Relaxed structures: Cmcm MgTi2O5(001) on Fd-3m Si(111)

4 cells of MgTi2O5(001) on 6 of Si(111), with [100] along [10-1]; the film is strained by +2.9% and +2.8% in the plane and −1.8% along its normal. The learned potential PET-MAD placed the film on the substrate, for up to three pairs of terminations. DFT then relaxed up to 6 Å on each side of the interface, with the rest of the substrate held and the rest of the film rigid, and the same atoms of each slab alone.

The interface (6 H, 16 Mg, 80 O, 96 Si and 32 Ti atoms), relaxed in r2SCAN+rVV10:
230
Lattice="3.8403 0 0 0 19.9548 0 0 0 57.6" pbc="T T F"
H 0.012 0.006 6.754
H 1.932 3.332 6.754
H 0.012 6.657 6.754
H 1.932 9.983 6.754
H 0.012 13.309 6.754
H 1.932 16.635 6.754
Si 0.009 0.004 8.248
Si 1.929 3.33 8.248
Si 0.009 6.655 8.248
Si 1.929 9.981 8.248
Si 0.009 13.307 8.248
Si 1.929 16.633 8.248
Si 1.928 1.111 9.004
Si 0.008 4.437 9.004
Si 1.928 7.763 9.004
Si 0.008 11.088 9.004
Si 1.928 14.414 9.004
Si 0.008 17.74 9.004
Si 1.929 1.112 11.353
Si 0.009 4.438 11.353
Si 1.929 7.764 11.353
Si 0.009 11.09 11.353
Si 1.929 14.415 11.353
Si 0.009 17.741 11.353
Si 0.01 2.22 12.132
Si 1.93 5.546 12.132
Si 0.01 8.872 12.132
Si 1.93 12.198 12.132
Si 0.01 15.523 12.132
Si 1.93 18.849 12.132
Si 0 2.217 14.479
Si 1.92 5.543 14.479
Si 0 8.869 14.479
Si 1.92 12.195 14.479
Si 0 15.52 14.479
Si 1.92 18.846 14.479
Si 0 0 15.263
Si 1.92 3.326 15.263
Si 0 6.652 15.263
Si 1.92 9.977 15.263
Si 0 13.303 15.263
Si 1.92 16.629 15.263
Si 0 0 17.615
Si 1.92 3.326 17.615
Si 0 6.652 17.615
Si 1.92 9.977 17.615
Si 0 13.303 17.615
Si 1.92 16.629 17.615
Si 1.92 1.109 18.399
Si 0 4.434 18.399
Si 1.92 7.76 18.399
Si 0 11.086 18.399
Si 1.92 14.412 18.399
Si 0 17.738 18.399
Si 1.92 1.109 20.75
Si 0 4.434 20.75
Si 1.92 7.76 20.75
Si 0 11.086 20.75
Si 1.92 14.412 20.75
Si 0 17.738 20.75
Si 0 2.217 21.534
Si 1.92 5.543 21.534
Si 0 8.869 21.534
Si 1.92 12.195 21.534
Si 0 15.52 21.534
Si 1.92 18.846 21.534
Si 0 2.217 23.886
Si 1.92 5.543 23.886
Si 0 8.869 23.886
Si 1.92 12.195 23.886
Si 0 15.52 23.886
Si 1.92 18.846 23.886
Si 0 0 24.67
Si 1.92 3.326 24.67
Si 0 6.652 24.67
Si 1.92 9.977 24.67
Si 0 13.303 24.67
Si 1.92 16.629 24.67
Si 0.098 0.006 26.992
Si 3.794 6.607 27.014
Si 1.818 9.983 26.991
Si 1.961 16.585 27.014
Si 2.022 3.364 27.074
Si 3.735 13.342 27.075
Si 1.851 7.749 27.696
Si 0.064 17.727 27.696
Si 2.037 1.123 27.752
Si 3.719 11.101 27.751
Si 0.118 4.441 27.979
Si 1.798 14.42 27.98
Si 1.721 7.809 29.989
Si 0.191 17.786 29.99
Si 2.168 1.081 30.077
Si 3.584 11.058 30.076
Si 0.238 4.491 30.454
Si 1.674 14.468 30.454
Si 3.604 8.847 30.833
Si 2.149 18.825 30.832
Si 0.28 2.098 30.945
Si 1.632 12.075 30.946
Si 2.197 5.804 31.112
Si 3.555 15.781 31.112
O 0.567 1.768 32.575
O 2.514 6.471 32.637
O 1.344 11.746 32.576
O 3.237 16.448 32.637
O 2.76 3.888 33.343
Ti 2.898 8.422 33.318
O 2.99 13.866 33.343
Ti 2.853 18.399 33.318
O 1.084 8.886 33.38
O 0.826 18.864 33.379
Ti 0.855 3.44 33.471
Ti 1.054 13.418 33.471
O 2.766 0.156 34.389
O 2.985 10.134 34.389
Ti 0.831 0.565 34.475
O 0.863 5.143 34.513
Ti 2.791 5.599 34.505
Ti 1.078 10.543 34.475
O 1.046 15.121 34.513
Ti 2.959 15.577 34.505
O 3.038 7.384 34.915
O 2.712 17.361 34.914
O 0.91 2.426 34.969
O 0.999 12.404 34.969
O 1.018 9.766 36.24
O 0.892 19.743 36.24
O 2.821 4.766 36.286
Mg 2.94 8.897 36.334
O 2.928 14.743 36.286
Mg 2.809 18.874 36.334
Mg 0.913 3.942 36.385
Mg 0.996 13.919 36.385
O 0.954 2.386 37.631
O 2.874 7.374 37.631
O 0.954 12.363 37.631
O 2.874 17.352 37.631
Ti 0.953 0.63 38.11
Ti 2.873 5.619 38.11
Ti 0.953 10.608 38.11
Ti 2.873 15.596 38.11
O 2.875 0.092 38.153
O 0.955 5.08 38.153
O 2.875 10.069 38.153
O 0.955 15.058 38.153
Ti 0.956 3.266 39.404
O 2.875 3.808 39.362
Ti 2.876 8.255 39.404
O 0.955 8.796 39.362
Ti 0.956 13.244 39.404
O 2.875 13.785 39.362
Ti 2.876 18.232 39.404
O 0.955 18.774 39.362
O 0.957 1.512 39.887
O 2.877 6.501 39.887
O 0.957 11.489 39.887
O 2.877 16.478 39.887
O 0.955 4.136 41.204
Mg 2.876 4.971 41.204
O 2.875 9.124 41.204
Mg 0.956 9.959 41.204
O 0.955 14.113 41.204
Mg 2.876 14.948 41.204
O 2.875 19.102 41.204
Mg 0.956 19.937 41.204
O 0.957 1.513 42.522
O 2.877 6.502 42.522
O 0.957 11.491 42.522
O 2.877 16.479 42.522
Ti 0.957 3.267 43.007
O 2.875 3.808 43.047
Ti 2.877 8.256 43.007
O 0.955 8.797 43.047
Ti 0.957 13.245 43.007
O 2.875 13.786 43.047
Ti 2.877 18.233 43.007
O 0.955 18.774 43.047
O 2.875 0.091 44.256
Ti 0.954 0.631 44.298
O 0.955 5.08 44.256
Ti 2.874 5.619 44.298
O 2.875 10.069 44.256
Ti 0.954 10.608 44.298
O 0.955 15.057 44.256
Ti 2.874 15.597 44.298
O 0.953 2.386 44.778
O 2.873 7.375 44.778
O 0.953 12.364 44.778
O 2.873 17.352 44.778
Mg 0.954 3.915 46.098
O 2.875 4.75 46.097
Mg 2.874 8.903 46.098
O 0.955 9.738 46.097
Mg 0.954 13.892 46.098
O 2.875 14.727 46.097
Mg 2.874 18.881 46.098
O 0.955 19.716 46.097
O 0.957 2.377 47.421
O 2.878 7.365 47.421
O 0.957 12.354 47.421
O 2.878 17.343 47.421
O 2.873 0.114 47.932
Ti 0.958 0.65 47.871
O 0.953 5.103 47.932
Ti 2.878 5.639 47.871
O 2.873 10.091 47.932
Ti 0.958 10.628 47.871
O 0.953 15.08 47.932
Ti 2.878 15.616 47.871
O 2.875 3.758 49.078
O 0.955 8.747 49.078
O 2.875 13.736 49.078
O 0.955 18.724 49.078
Ti 0.957 3.288 49.241
Ti 2.877 8.277 49.241
Ti 0.957 13.265 49.241
Ti 2.877 18.254 49.241
O 0.954 1.512 49.738
O 2.874 6.5 49.738
O 0.954 11.489 49.738
O 2.874 16.477 49.738
Mg 2.874 4.845 50.756
Mg 0.954 9.834 50.756
Mg 2.874 14.823 50.756
Mg 0.954 19.811 50.756
O 0.955 4.254 50.879
O 2.875 9.243 50.879
O 0.955 14.232 50.879
O 2.875 19.22 50.879

The strained slab of Cmcm MgTi2O5(001) alone (16 Mg, 80 O and 32 Ti atoms), relaxed in r2SCAN+rVV10:
128
Lattice="3.8403 0 0 0 19.9548 0 0 0 32" pbc="T T F"
O 0.952 1.507 6.949
O 2.872 6.496 6.95
O 0.953 11.484 6.95
O 2.872 16.473 6.949
O 2.872 3.719 7.527
O 0.952 8.707 7.527
O 2.872 13.696 7.527
O 0.952 18.685 7.527
Ti 0.952 3.154 7.653
Ti 2.872 8.142 7.653
Ti 0.952 13.131 7.653
Ti 2.872 18.12 7.653
Ti 0.952 0.485 8.539
Ti 2.87 5.474 8.539
Ti 0.955 10.463 8.539
Ti 2.873 15.451 8.539
O 2.872 0.059 8.632
O 0.952 5.048 8.632
O 2.872 10.036 8.632
O 0.952 15.025 8.632
O 0.952 2.348 9.235
O 2.872 7.337 9.235
O 0.952 12.326 9.235
O 2.872 17.315 9.235
Mg 0.952 3.958 10.544
O 2.873 4.77 10.482
Mg 2.872 8.947 10.544
O 0.952 9.759 10.482
Mg 0.952 13.936 10.544
O 2.873 14.748 10.482
Mg 2.872 18.924 10.544
O 0.952 19.736 10.482
O 0.952 2.389 11.814
O 2.872 7.377 11.814
O 0.952 12.366 11.814
O 2.872 17.355 11.814
O 2.873 0.095 12.336
Ti 0.951 0.633 12.293
O 0.953 5.083 12.336
Ti 2.871 5.622 12.293
O 2.873 10.072 12.336
Ti 0.951 10.611 12.293
O 0.953 15.061 12.336
Ti 2.871 15.599 12.293
O 2.873 3.811 13.545
O 0.953 8.799 13.545
O 2.873 13.788 13.545
O 0.953 18.777 13.545
Ti 0.954 3.269 13.587
Ti 2.874 8.258 13.587
Ti 0.954 13.247 13.587
Ti 2.874 18.235 13.587
O 0.954 1.515 14.07
O 2.875 6.504 14.07
O 0.954 11.492 14.07
O 2.875 16.481 14.07
O 0.952 4.138 15.387
Mg 2.874 4.974 15.388
O 2.872 9.127 15.387
Mg 0.954 9.962 15.388
O 0.952 14.116 15.387
Mg 2.874 14.951 15.388
O 2.872 19.105 15.387
Mg 0.954 19.94 15.388
O 0.954 1.516 16.706
O 2.875 6.505 16.706
O 0.954 11.493 16.706
O 2.875 16.482 16.706
Ti 0.955 3.27 17.19
O 2.873 3.811 17.231
Ti 2.875 8.259 17.19
O 0.953 8.8 17.231
Ti 0.955 13.247 17.19
O 2.873 13.788 17.231
Ti 2.875 18.236 17.19
O 0.953 18.777 17.231
O 2.873 0.094 18.439
O 0.953 5.083 18.439
O 2.873 10.072 18.439
O 0.953 15.06 18.439
Ti 0.952 0.634 18.482
Ti 2.872 5.622 18.482
Ti 0.952 10.611 18.482
Ti 2.872 15.6 18.482
O 0.951 2.389 18.961
O 2.871 7.378 18.961
O 0.951 12.367 18.961
O 2.871 17.355 18.961
Mg 0.952 3.918 20.282
O 2.873 4.753 20.28
Mg 2.872 8.906 20.282
O 0.953 9.741 20.28
Mg 0.952 13.895 20.282
O 2.873 14.73 20.28
Mg 2.872 18.884 20.282
O 0.953 19.718 20.28
O 0.955 2.38 21.604
O 2.875 7.368 21.604
O 0.955 12.357 21.604
O 2.875 17.346 21.604
O 2.871 0.117 22.116
Ti 0.956 0.653 22.054
O 0.951 5.106 22.116
Ti 2.876 5.642 22.054
O 2.871 10.094 22.116
Ti 0.956 10.63 22.054
O 0.951 15.083 22.116
Ti 2.876 15.619 22.054
O 2.873 3.761 23.261
O 0.953 8.75 23.261
O 2.873 13.739 23.261
O 0.953 18.727 23.261
Ti 0.955 3.291 23.425
Ti 2.875 8.279 23.425
Ti 0.955 13.268 23.425
Ti 2.875 18.257 23.425
O 0.952 1.514 23.921
O 2.872 6.503 23.921
O 0.952 11.492 23.921
O 2.872 16.48 23.921
Mg 2.872 4.848 24.939
Mg 0.952 9.837 24.939
Mg 2.872 14.826 24.939
Mg 0.952 19.814 24.939
O 0.953 4.257 25.062
O 2.873 9.246 25.062
O 0.953 14.234 25.062
O 2.873 19.223 25.062

The interface (6 H, 16 Mg, 80 O, 96 Si and 32 Ti atoms), relaxed in r2SCAN+rVV10:
230
Lattice="3.8403 0 0 0 19.9548 0 0 0 57.6" pbc="T T F"
H 0.012 0.006 6.629
H 1.932 3.332 6.629
H 0.012 6.657 6.629
H 1.932 9.983 6.629
H 0.012 13.309 6.629
H 1.932 16.635 6.629
Si 0.009 0.004 8.122
Si 1.929 3.33 8.122
Si 0.009 6.655 8.122
Si 1.929 9.981 8.122
Si 0.009 13.307 8.122
Si 1.929 16.633 8.122
Si 1.928 1.111 8.879
Si 0.008 4.437 8.879
Si 1.928 7.763 8.879
Si 0.008 11.088 8.879
Si 1.928 14.414 8.879
Si 0.008 17.74 8.879
Si 1.929 1.112 11.227
Si 0.009 4.438 11.227
Si 1.929 7.764 11.227
Si 0.009 11.09 11.227
Si 1.929 14.415 11.227
Si 0.009 17.741 11.227
Si 0.01 2.22 12.007
Si 1.93 5.546 12.007
Si 0.01 8.872 12.007
Si 1.93 12.198 12.007
Si 0.01 15.523 12.007
Si 1.93 18.849 12.007
Si 0 2.217 14.354
Si 1.92 5.543 14.354
Si 0 8.869 14.354
Si 1.92 12.195 14.354
Si 0 15.52 14.354
Si 1.92 18.846 14.354
Si 0 0 15.138
Si 1.92 3.326 15.138
Si 0 6.652 15.138
Si 1.92 9.977 15.138
Si 0 13.303 15.138
Si 1.92 16.629 15.138
Si 0 0 17.489
Si 1.92 3.326 17.489
Si 0 6.652 17.489
Si 1.92 9.977 17.489
Si 0 13.303 17.489
Si 1.92 16.629 17.489
Si 1.92 1.109 18.273
Si 0 4.434 18.273
Si 1.92 7.76 18.273
Si 0 11.086 18.273
Si 1.92 14.412 18.273
Si 0 17.738 18.273
Si 1.92 1.109 20.625
Si 0 4.434 20.625
Si 1.92 7.76 20.625
Si 0 11.086 20.625
Si 1.92 14.412 20.625
Si 0 17.738 20.625
Si 0 2.217 21.409
Si 1.92 5.543 21.409
Si 0 8.869 21.409
Si 1.92 12.195 21.409
Si 0 15.52 21.409
Si 1.92 18.846 21.409
Si 0 2.217 23.761
Si 1.92 5.543 23.761
Si 0 8.869 23.761
Si 1.92 12.195 23.761
Si 0 15.52 23.761
Si 1.92 18.846 23.761
Si 0 0 24.544
Si 1.92 3.326 24.544
Si 0 6.652 24.544
Si 1.92 9.977 24.544
Si 0 13.303 24.544
Si 1.92 16.629 24.544
Si 3.739 0.037 26.942
Si 1.901 3.309 26.885
Si 0.088 6.655 26.878
Si 2.018 10.015 26.942
Si 0.016 13.287 26.884
Si 1.828 16.632 26.878
Si 3.832 4.426 27.613
Si 2.034 7.778 27.646
Si 1.926 14.403 27.612
Si 3.722 17.756 27.646
Si 1.803 1.134 27.808
Si 0.114 11.112 27.809
Si 0.006 4.515 29.916
Si 1.908 14.492 29.915
Si 2.206 7.693 29.981
Si 3.544 17.671 29.98
Si 1.613 1.153 30.246
Si 0.297 11.131 30.247
Si 0.357 8.806 30.802
Si 3.79 15.508 30.848
Si 1.552 18.783 30.802
Si 1.964 5.531 30.85
Si 3.488 2.407 30.955
Si 2.261 12.385 30.954
O 0.532 8.59 32.479
O 1.375 18.568 32.478
O 3.269 2.913 32.579
O 2.477 12.891 32.579
Mg 1.291 3.979 32.868
Mg 0.614 13.956 32.868
Mg 2.459 8.847 32.958
Mg 3.287 18.825 32.958
O 3.106 0.436 34.063
O 0.869 5.432 34.121
O 2.638 10.414 34.062
O 1.033 15.409 34.121
Ti 3.106 2.164 34.608
O 1.174 2.761 34.553
O 2.66 7.685 34.573
Ti 2.637 12.141 34.607
O 0.73 12.738 34.553
O 3.083 17.662 34.573
Ti 0.735 7.116 34.784
Ti 1.167 17.093 34.785
O 2.977 3.968 35.828
O 0.799 8.972 35.833
O 2.766 13.945 35.828
O 1.103 18.949 35.833
Ti 1.022 4.45 35.873
Ti 2.727 9.508 35.89
Ti 0.88 14.427 35.874
Ti 3.014 19.486 35.89
O 3.044 1.317 36.33
O 2.698 11.294 36.33
O 0.875 6.294 36.399
O 1.026 16.271 36.4
Mg 2.92 2.835 37.71
O 1.002 3.665 37.671
Mg 0.887 7.849 37.742
O 2.799 8.669 37.672
Mg 2.821 12.812 37.71
O 0.898 13.642 37.671
Mg 1.014 17.826 37.743
O 2.943 18.647 37.672
O 2.871 1.298 39.012
O 0.951 6.287 39.012
O 2.871 11.276 39.012
O 0.951 16.265 39.012
O 2.87 3.992 39.537
Ti 0.952 4.533 39.496
O 0.949 8.981 39.537
Ti 2.872 9.522 39.496
O 2.87 13.97 39.537
Ti 0.952 14.511 39.496
O 0.949 18.958 39.537
Ti 2.872 19.499 39.496
O 0.949 2.72 40.746
O 2.87 7.709 40.746
O 0.949 12.698 40.746
O 2.87 17.686 40.746
Ti 2.869 2.181 40.788
Ti 0.949 7.17 40.788
Ti 2.869 12.158 40.788
Ti 0.949 17.147 40.788
O 2.868 0.425 41.268
O 0.948 5.414 41.268
O 2.868 10.402 41.268
O 0.948 15.391 41.268
O 2.87 3.051 42.587
Mg 0.949 3.885 42.588
O 0.95 8.039 42.587
Mg 2.869 8.874 42.588
O 2.87 13.028 42.587
Mg 0.949 13.863 42.588
O 0.95 18.017 42.587
Mg 2.869 18.852 42.588
O 2.869 0.426 43.907
O 0.948 5.415 43.907
O 2.869 10.403 43.907
O 0.948 15.392 43.907
Ti 2.868 2.181 44.386
O 0.95 2.72 44.429
Ti 0.948 7.17 44.386
O 2.87 7.708 44.429
Ti 2.868 12.159 44.386
O 0.95 12.697 44.429
Ti 0.948 17.147 44.386
O 2.87 17.686 44.429
O 2.87 3.993 45.638
O 0.95 8.981 45.638
O 2.87 13.97 45.638
O 0.95 18.959 45.638
Ti 0.951 4.534 45.68
Ti 2.871 9.523 45.68
Ti 0.951 14.511 45.68
Ti 2.871 19.5 45.68
O 2.871 1.3 46.162
O 0.951 6.288 46.162
O 2.871 11.277 46.162
O 0.951 16.266 46.162
Mg 2.869 2.862 47.433
Mg 0.949 7.851 47.433
Mg 2.869 12.84 47.433
Mg 0.949 17.828 47.433
O 0.95 3.679 47.5
O 2.87 8.668 47.5
O 0.95 13.657 47.5
O 2.87 18.645 47.5
O 2.87 1.272 48.753
O 0.95 6.26 48.753
O 2.87 11.249 48.753
O 0.95 16.238 48.753
O 2.869 3.955 49.356
Ti 0.948 4.387 49.444
O 0.949 8.944 49.356
Ti 2.868 9.376 49.444
O 2.869 13.932 49.356
Ti 0.948 14.364 49.444
O 0.949 18.921 49.356
Ti 2.868 19.353 49.444
Ti 2.868 2.076 50.337
Ti 0.947 7.065 50.337
Ti 2.868 12.054 50.337
Ti 0.947 17.042 50.337
O 0.949 2.639 50.479
O 2.869 7.628 50.479
O 0.949 12.617 50.479
O 2.869 17.605 50.479
O 2.867 0.421 51.035
O 0.947 5.41 51.035
O 2.867 10.399 51.035
O 0.947 15.387 51.035

The strained slab of Cmcm MgTi2O5(001) alone (16 Mg, 80 O and 32 Ti atoms), relaxed in r2SCAN+rVV10:
128
Lattice="3.8403 0 0 0 19.9548 0 0 0 32" pbc="T T F"
O 2.86 3.175 6.941
O 0.942 8.163 6.941
O 2.862 13.152 6.941
O 0.942 18.141 6.941
Mg 0.94 3.773 7.056
Mg 2.862 8.762 7.056
Mg 0.942 13.751 7.055
Mg 2.862 18.739 7.056
O 2.862 0.44 8.078
O 0.941 5.429 8.078
O 2.862 10.418 8.078
O 0.942 15.406 8.078
Ti 2.862 2.214 8.582
Ti 0.942 7.202 8.583
Ti 2.862 12.191 8.582
Ti 0.942 17.18 8.582
O 0.94 2.695 8.741
O 2.862 7.683 8.741
O 0.942 12.672 8.741
O 2.862 17.66 8.741
O 2.861 4.021 9.885
Ti 0.944 4.556 9.948
O 0.942 9.01 9.885
Ti 2.861 9.544 9.948
O 2.862 13.999 9.885
Ti 0.942 14.533 9.948
O 0.942 18.987 9.885
Ti 2.857 19.521 9.948
O 2.858 1.304 10.391
O 0.943 6.293 10.391
O 2.861 11.281 10.391
O 0.942 16.27 10.391
Mg 2.862 2.849 11.707
O 0.941 3.699 11.725
Mg 0.942 7.837 11.707
O 2.862 8.688 11.725
Mg 2.862 12.826 11.707
O 0.942 13.676 11.725
Mg 0.942 17.815 11.707
O 2.862 18.665 11.725
O 2.864 1.317 13.042
O 0.944 6.306 13.042
O 2.864 11.295 13.042
O 0.944 16.283 13.042
Ti 0.944 4.552 13.526
Ti 2.864 9.541 13.526
Ti 0.944 14.529 13.526
Ti 2.864 19.518 13.526
O 2.862 4.011 13.567
O 0.942 9 13.567
O 2.862 13.988 13.567
O 0.942 18.977 13.567
Ti 2.861 2.2 14.818
O 0.942 2.739 14.776
Ti 0.941 7.188 14.818
O 2.862 7.728 14.776
Ti 2.861 12.177 14.818
O 0.942 12.716 14.776
Ti 0.941 17.166 14.818
O 2.862 17.705 14.776
O 2.861 0.444 15.298
O 0.94 5.433 15.298
O 2.861 10.421 15.298
O 0.94 15.41 15.298
O 2.862 3.07 16.617
Mg 0.941 3.904 16.618
O 0.942 8.058 16.617
Mg 2.861 8.893 16.618
O 2.862 13.047 16.617
Mg 0.941 13.882 16.618
O 0.942 18.036 16.617
Mg 2.861 18.87 16.618
O 2.861 0.445 17.937
O 0.941 5.434 17.937
O 2.861 10.422 17.937
O 0.941 15.411 17.937
Ti 2.86 2.2 18.416
Ti 0.94 7.189 18.416
Ti 2.86 12.177 18.416
Ti 0.94 17.166 18.416
O 0.942 2.739 18.459
O 2.862 7.727 18.459
O 0.942 12.716 18.459
O 2.862 17.705 18.459
O 2.862 4.011 19.668
Ti 0.943 4.553 19.709
O 0.942 9 19.668
Ti 2.863 9.541 19.709
O 2.862 13.989 19.668
Ti 0.943 14.53 19.709
O 0.942 18.977 19.668
Ti 2.863 19.519 19.709
O 2.864 1.318 20.192
O 0.944 6.307 20.192
O 2.864 11.296 20.192
O 0.944 16.284 20.192
Mg 2.862 2.881 21.462
O 0.942 3.698 21.53
Mg 0.942 7.87 21.462
O 2.862 8.687 21.53
Mg 2.862 12.859 21.462
O 0.942 13.675 21.53
Mg 0.942 17.847 21.462
O 2.862 18.664 21.53
O 2.862 1.29 22.782
O 0.942 6.279 22.782
O 2.862 11.268 22.782
O 0.942 16.256 22.782
O 2.861 3.974 23.386
O 0.941 8.963 23.386
O 2.861 13.951 23.386
O 0.941 18.94 23.386
Ti 0.94 4.406 23.474
Ti 2.86 9.395 23.474
Ti 0.94 14.383 23.474
Ti 2.86 19.372 23.474
Ti 2.86 2.095 24.367
Ti 0.94 7.084 24.367
Ti 2.86 12.072 24.367
Ti 0.94 17.061 24.367
O 0.941 2.658 24.509
O 2.862 7.647 24.509
O 0.941 12.635 24.509
O 2.862 17.624 24.509
O 2.86 0.44 25.065
O 0.939 5.429 25.065
O 2.86 10.418 25.065
O 0.939 15.406 25.065
